Relaxed structures: I4/mmm MoSi2(001) on P63/m Ti3Se4(11-20)

12 cells of MoSi2(001) on 2 of Ti3Se4(11-20), with [120] along [0001]; the film is strained by +3.9% and −4.4% in the plane and +0.8% along its normal. The learned potential PET-MAD placed the film on the substrate, for up to three pairs of terminations. DFT then relaxed up to 6 Å on each side of the interface, with the rest of the substrate held and the rest of the film rigid, and the same atoms of each slab alone.

The interface (36 Mo, 48 Se, 72 Si and 36 Ti atoms), relaxed in r2SCAN+rVV10:
192
Lattice="7.136 0 0 0 17.0733 0 0 0 40.32" pbc="T T F"
Se 2.674 2.786 7.067
Se 6.242 2.786 7.067
Ti 0.891 1.243 8.173
Ti 4.459 1.243 8.173
Se 2.676 16.477 8.207
Se 6.244 16.477 8.207
Se 2.674 11.958 8.385
Se 6.242 11.958 8.385
Ti 0.89 4.065 8.579
Ti 4.458 4.065 8.579
Se 2.673 5.823 9.086
Se 6.241 5.823 9.086
Ti 2.673 14.22 9.293
Ti 6.241 14.22 9.293
Ti 0.891 11.781 10.2
Ti 4.459 11.781 10.2
Se 0.89 9.037 10.343
Se 4.458 9.037 10.343
Se 0.888 2.332 10.387
Se 4.456 2.332 10.387
Ti 2.675 4.098 10.995
Ti 6.243 4.098 10.995
Se 0.89 14.278 10.961
Se 4.458 14.278 10.961
Ti 2.676 7.463 11.29
Ti 6.244 7.463 11.29
Se 0.891 5.7 12.058
Se 4.459 5.7 12.058
Se 2.674 11.414 12.068
Se 6.242 11.414 12.068
Ti 0.892 9.656 12.836
Ti 4.46 9.656 12.836
Ti 0.892 12.9 13.197
Ti 4.46 12.9 13.197
Se 2.676 2.995 13.326
Se 6.244 2.995 13.326
Se 2.676 8.118 13.792
Se 6.244 8.118 13.792
Ti 2.676 5.483 13.953
Ti 6.244 5.483 13.953
Se 2.676 14.496 14.051
Se 6.244 14.496 14.051
Se 0.892 11.114 15.038
Se 4.46 11.114 15.038
Ti 0.892 3.054 15.136
Ti 4.46 3.054 15.136
Se 0.892 0.418 15.297
Se 4.46 0.418 15.297
Se 0.892 5.542 15.762
Se 4.46 5.542 15.762
Ti 2.676 12.71 15.892
Ti 6.244 12.71 15.892
Ti 2.66 15.915 16.268
Ti 6.246 15.925 16.273
Se 2.695 2.805 16.959
Se 6.253 2.875 16.96
Se 0.893 14.182 17.119
Se 4.439 14.184 17.067
Ti 0.865 1.163 17.708
Ti 4.51 1.163 17.711
Ti 0.946 4.329 18.03
Ti 4.467 4.358 18.074
Se 2.653 6.037 18.587
Se 6.255 16.736 18.687
Se 2.684 16.761 18.673
Se 6.346 5.91 18.89
Ti 6.158 14.169 18.995
Se 6.178 11.732 19.053
Se 2.698 11.764 19.099
Ti 2.712 14.234 19.068
Se 4.481 2.549 19.923
Se 0.918 2.575 19.935
Se 0.957 9.143 19.912
Ti 2.764 4.22 20.435
Se 4.593 9.368 20.768
Se 0.784 14.406 20.767
Se 4.508 14.705 20.753
Ti 6.233 4.122 20.981
Ti 0.85 11.776 20.988
Se 4.43 6.087 21.126
Ti 6.53 7.583 21.096
Ti 4.365 12.121 21.061
Ti 2.493 7.878 21.361
Se 1.17 5.733 21.56
Si 2.248 10.763 22.901
Si 1.498 0.764 23.014
Si 5.636 2.299 22.965
Si 2.651 3.513 22.988
Si 6.254 12.109 22.965
Si 3.196 13.402 23.01
Si 4.428 16.368 23.047
Si 5.069 9.335 23.07
Si 0.376 14.952 23.078
Si 0.783 8.128 23.17
Si 6.743 5.057 23.254
Si 3.941 6.516 23.3
Mo 6.551 0.051 24.247
Mo 3.555 1.471 24.293
Mo 1.764 5.792 24.332
Mo 2.971 8.62 24.298
Mo 4.189 11.427 24.338
Mo 1.189 12.832 24.346
Mo 5.391 14.247 24.316
Mo 2.432 15.642 24.332
Mo 0.553 2.932 24.359
Mo 4.717 4.331 24.383
Mo 5.982 7.218 24.391
Mo 7.133 10.096 24.362
Si 1.489 0.756 25.567
Si 5.621 2.162 25.581
Si 2.649 3.621 25.592
Si 0.92 7.91 25.645
Si 5.071 9.337 25.644
Si 2.097 10.748 25.599
Si 6.24 12.182 25.607
Si 3.283 13.561 25.598
Si 0.31 14.981 25.616
Si 4.491 16.415 25.585
Si 6.832 5.034 25.676
Si 3.868 6.453 25.696
Si 6.552 0.062 26.916
Si 3.562 1.485 26.915
Si 0.592 2.894 26.927
Si 4.75 4.307 26.941
Si 1.783 5.749 26.944
Si 2.981 8.614 26.948
Si 0.009 10.037 26.943
Si 4.168 11.445 26.946
Si 1.197 12.862 26.938
Si 5.358 14.287 26.922
Si 2.391 15.707 26.92
Si 5.956 7.192 26.955
Mo 1.49 0.774 28.244
Mo 5.653 2.196 28.244
Mo 2.679 3.619 28.244
Mo 6.842 5.042 28.244
Mo 3.869 6.465 28.244
Mo 0.895 7.888 28.244
Mo 5.058 9.31 28.244
Mo 2.085 10.733 28.244
Mo 6.247 12.156 28.244
Mo 3.274 13.579 28.244
Mo 0.301 15.001 28.244
Mo 4.463 16.424 28.244
Si 6.545 0.063 29.526
Si 3.571 1.486 29.526
Si 0.598 2.908 29.526
Si 4.761 4.331 29.526
Si 1.787 5.754 29.526
Si 5.95 7.177 29.526
Si 2.977 8.6 29.526
Si 0.003 10.022 29.526
Si 4.166 11.445 29.526
Si 1.193 12.868 29.526
Si 5.355 14.291 29.526
Si 2.382 15.713 29.526
Si 1.49 0.775 30.834
Si 5.653 2.197 30.834
Si 2.679 3.62 30.834
Si 6.842 5.043 30.834
Si 3.869 6.466 30.834
Si 0.895 7.888 30.834
Si 5.058 9.311 30.834
Si 2.085 10.734 30.834
Si 6.247 12.157 30.834
Si 3.274 13.579 30.834
Si 0.301 15.002 30.834
Si 4.463 16.425 30.834
Mo 6.544 0.063 32.083
Mo 3.571 1.486 32.083
Mo 0.597 2.908 32.083
Mo 4.76 4.331 32.083
Mo 1.787 5.754 32.083
Mo 5.949 7.177 32.083
Mo 2.976 8.599 32.083
Mo 0.003 10.022 32.083
Mo 4.165 11.445 32.083
Mo 1.192 12.868 32.083
Mo 5.355 14.29 32.083
Mo 2.381 15.713 32.083
Si 1.49 0.777 33.344
Si 5.653 2.2 33.344
Si 2.68 3.623 33.344
Si 6.843 5.045 33.344
Si 3.869 6.468 33.344
Si 0.896 7.891 33.344
Si 5.059 9.314 33.344
Si 2.085 10.736 33.344
Si 6.248 12.159 33.344
Si 3.275 13.582 33.344
Si 0.301 15.005 33.344
Si 4.464 16.427 33.344

The strained slab of I4/mmm MoSi2(001) alone (36 Mo and 72 Si atoms), relaxed in r2SCAN+rVV10:
108
Lattice="7.136 0 0 0 17.0733 0 0 0 24" pbc="T T F"
Si 1.496 0.752 6.889
Si 5.658 2.175 6.889
Si 2.685 3.597 6.889
Si 6.848 5.02 6.889
Si 3.874 6.443 6.889
Si 0.901 7.866 6.889
Si 5.064 9.289 6.889
Si 2.09 10.711 6.889
Si 6.253 12.134 6.889
Si 3.28 13.557 6.889
Si 0.306 14.98 6.889
Si 4.469 16.402 6.889
Mo 6.55 0.041 8.105
Mo 3.577 1.463 8.105
Mo 0.604 2.886 8.105
Mo 4.766 4.309 8.105
Mo 1.793 5.731 8.105
Mo 5.955 7.154 8.105
Mo 2.982 8.577 8.105
Mo 0.009 10 8.105
Mo 4.172 11.423 8.105
Mo 1.198 12.845 8.105
Mo 5.361 14.268 8.105
Mo 2.388 15.691 8.105
Si 1.496 0.752 9.39
Si 5.658 2.175 9.39
Si 2.685 3.597 9.39
Si 6.847 5.02 9.39
Si 3.874 6.443 9.39
Si 0.901 7.866 9.39
Si 5.064 9.288 9.39
Si 2.09 10.711 9.39
Si 6.253 12.134 9.39
Si 3.28 13.557 9.39
Si 0.306 14.98 9.39
Si 4.469 16.402 9.39
Si 6.549 0.039 10.697
Si 3.576 1.462 10.697
Si 0.603 2.885 10.697
Si 4.765 4.308 10.697
Si 1.792 5.73 10.697
Si 5.955 7.153 10.697
Si 2.982 8.576 10.697
Si 0.008 9.999 10.697
Si 4.171 11.421 10.697
Si 1.198 12.844 10.697
Si 5.36 14.267 10.697
Si 2.387 15.69 10.697
Mo 1.495 0.75 12.001
Mo 5.657 2.173 12.001
Mo 2.684 3.596 12.001
Mo 6.847 5.019 12.001
Mo 3.873 6.441 12.001
Mo 0.9 7.864 12.001
Mo 5.063 9.287 12.001
Mo 2.089 10.71 12.001
Mo 6.252 12.133 12.001
Mo 3.279 13.555 12.001
Mo 0.305 14.978 12.001
Mo 4.468 16.401 12.001
Si 6.549 0.04 13.284
Si 3.576 1.462 13.284
Si 0.603 2.885 13.284
Si 4.765 4.308 13.284
Si 1.792 5.731 13.284
Si 5.955 7.153 13.284
Si 2.981 8.576 13.284
Si 0.008 9.999 13.284
Si 4.171 11.422 13.284
Si 1.197 12.844 13.284
Si 5.36 14.267 13.284
Si 2.387 15.69 13.284
Si 1.495 0.751 14.591
Si 5.657 2.174 14.591
Si 2.684 3.597 14.591
Si 6.847 5.019 14.591
Si 3.873 6.442 14.591
Si 0.9 7.865 14.591
Si 5.063 9.288 14.591
Si 2.089 10.711 14.591
Si 6.252 12.133 14.591
Si 3.279 13.556 14.591
Si 0.305 14.979 14.591
Si 4.468 16.402 14.591
Mo 6.549 0.039 15.84
Mo 3.575 1.462 15.84
Mo 0.602 2.885 15.84
Mo 4.765 4.308 15.84
Mo 1.791 5.73 15.84
Mo 5.954 7.153 15.84
Mo 2.981 8.576 15.84
Mo 0.007 9.999 15.84
Mo 4.17 11.421 15.84
Mo 1.197 12.844 15.84
Mo 5.359 14.267 15.84
Mo 2.386 15.69 15.84
Si 1.495 0.754 17.101
Si 5.658 2.176 17.101
Si 2.685 3.599 17.101
Si 6.847 5.022 17.101
Si 3.874 6.445 17.101
Si 0.901 7.867 17.101
Si 5.063 9.29 17.101
Si 2.09 10.713 17.101
Si 6.253 12.136 17.101
Si 3.279 13.559 17.101
Si 0.306 14.981 17.101
Si 4.469 16.404 17.101
